Relaxed structures: Zn0.625Mg0.375S0.9375Te0.0625/Al0.4375Ga0.5625As on GaAs(110)

Each layer is strained to the substrate's lattice, and an alloy is one quasirandom cell.

Bulk Zn0.625Mg0.375S0.9375Te0.0625, strained in its (110) plane (6 Mg, 15 S, 1 Te and 10 Zn atoms), relaxed in r2SCAN+rVV10:
32
Lattice="7.9917 0 0 0 11.302 0 0 0 7.6769" pbc="T T T"
Zn 3.979 0.042 1.006
S 2.028 4.288 0.989
S 5.981 4.375 1.048
Zn 0.034 5.598 0.983
Zn 3.971 5.629 1.001
S 2.021 9.915 1.043
S 5.969 9.967 1.011
Zn 0.017 11.233 1.091
S 0.008 1.53 2.834
S 4.01 1.529 2.843
Zn 2.016 2.845 2.862
Zn 6.006 2.867 2.854
S 0.084 7.017 2.87
S 3.929 7.031 2.865
Zn 2.023 8.398 2.852
Mg 5.989 8.37 2.875
Mg 0.002 11.128 4.581
S 5.978 4.362 4.693
S 2.029 9.783 4.734
Mg 3.969 0.004 4.778
S 2.034 4.271 4.772
Zn 0.036 5.601 4.775
Zn 3.97 5.644 4.752
S 5.945 9.834 4.8
Te 0.025 1.465 6.714
Zn 2.127 2.953 6.736
Mg 5.795 3.019 6.72
S 0.004 6.944 6.727
S 3.995 6.95 6.728
Mg 1.998 8.393 6.749
S 3.932 1.445 6.775
Mg 5.994 8.399 6.772

A superlattice of the two layers (14 Al, 32 As, 18 Ga, 12 Mg, 30 S, 2 Te and 20 Zn atoms), relaxed in r2SCAN:
128
Lattice="7.9917 0 0 0 11.302 0 0 0 31.3603" pbc="T T T"
Zn 0.021 5.567 0.942
Zn 3.981 5.552 0.916
S 6.006 9.907 0.948
Zn 0.008 11.283 0.896
S 2.001 4.189 0.971
S 5.999 4.217 0.956
S 2.005 9.856 1.004
Zn 4.014 11.285 0.955
S 0.011 1.427 2.768
Zn 2.018 2.732 2.847
Zn 6.004 2.748 2.808
S 3.936 6.9 2.844
Zn 2.019 8.256 2.81
Mg 5.987 8.25 2.783
S 4.011 1.415 2.851
S 0.072 6.904 2.888
Mg 0.009 11.009 4.495
S 2.035 4.16 4.748
S 5.979 4.242 4.65
Zn 3.973 5.533 4.736
S 2.036 9.668 4.676
S 5.952 9.717 4.714
Zn 0.034 5.487 4.769
Mg 3.979 11.181 4.758
Te 0.029 1.323 6.657
S 3.936 1.319 6.747
Zn 2.124 2.824 6.696
Mg 5.804 2.88 6.668
S 0.003 6.841 6.708
S 3.999 6.848 6.701
Mg 1.998 8.282 6.7
Mg 5.998 8.297 6.694
S 2.027 4.166 8.621
Zn 0.032 5.481 8.626
Zn 3.974 5.509 8.637
S 5.967 9.843 8.621
Zn 3.977 11.213 8.647
S 5.982 4.243 8.669
S 2.018 9.789 8.669
Zn 0.014 11.107 8.729
S 0.007 1.399 10.484
S 4.008 1.391 10.497
Zn 2.018 2.716 10.486
Zn 6.003 2.734 10.473
S 0.075 6.898 10.517
S 3.932 6.909 10.509
Zn 2.021 8.273 10.476
Mg 5.983 8.256 10.479
Mg 0.009 11.015 12.245
S 5.976 4.233 12.307
S 2.026 9.668 12.347
S 2.035 4.146 12.388
Zn 0.037 5.455 12.395
Zn 3.97 5.511 12.391
S 5.954 9.723 12.4
Mg 3.972 11.164 12.425
Mg 5.776 2.912 14.335
S 0 6.852 14.35
S 3.914 1.333 14.426
Te 0.033 1.393 14.374
Zn 2.126 2.934 14.42
S 3.998 6.858 14.362
Mg 2.007 8.305 14.372
Mg 5.985 8.311 14.385
Al 3.977 0.071 16.397
As 2.015 4.331 16.38
As 5.991 4.351 16.414
Al 0.004 5.71 16.38
As 2.015 9.93 16.383
As 5.958 9.948 16.377
Ga 4.003 5.714 16.486
Al 7.988 11.261 16.551
As 0.003 7.195 18.345
As 3.994 1.534 18.364
As 7.991 1.529 18.42
Al 1.999 2.944 18.393
Ga 5.992 2.953 18.407
As 3.99 7.206 18.418
Al 2 8.614 18.413
Al 5.986 8.61 18.398
Ga 3.998 0.126 20.378
Ga 7.988 0.135 20.424
As 1.991 4.356 20.394
As 5.996 4.354 20.412
Ga 3.996 5.758 20.399
Ga 7.987 5.78 20.363
As 1.995 10.015 20.419
As 5.995 10.009 20.408
As 3.994 1.536 22.386
As 7.99 1.541 22.417
Ga 1.997 2.955 22.398
Ga 5.991 2.951 22.412
As 0 7.185 22.381
As 3.99 7.186 22.393
Al 1.995 8.605 22.411
Ga 5.991 8.597 22.401
Al 3.995 0.122 24.387
Al 7.99 0.117 24.398
As 1.995 4.362 24.407
As 5.995 4.365 24.412
Al 0 5.777 24.387
Ga 3.995 5.773 24.392
As 1.998 10.009 24.42
As 5.991 10.01 24.408
As 0.002 1.541 26.382
As 3.994 1.535 26.389
Al 2.001 2.955 26.411
Ga 5.991 2.953 26.413
As 0.001 7.184 26.393
As 3.994 7.186 26.395
Al 1.998 8.598 26.423
Al 5.993 8.592 26.404
Ga 0.002 0.13 28.373
Ga 3.995 0.131 28.393
As 2.001 4.37 28.419
As 5.993 4.372 28.418
Ga 0.002 5.795 28.414
Ga 3.996 5.797 28.408
As 1.999 10.003 28.435
As 5.994 10.007 28.406
As 0.005 1.487 30.384
As 3.997 1.48 30.418
Ga 2.003 2.878 30.356
Ga 5.995 2.881 30.356
As 3.988 7.145 30.441
Ga 5.998 8.535 30.362
Al 2.001 8.573 30.43
As 0.015 7.143 30.451
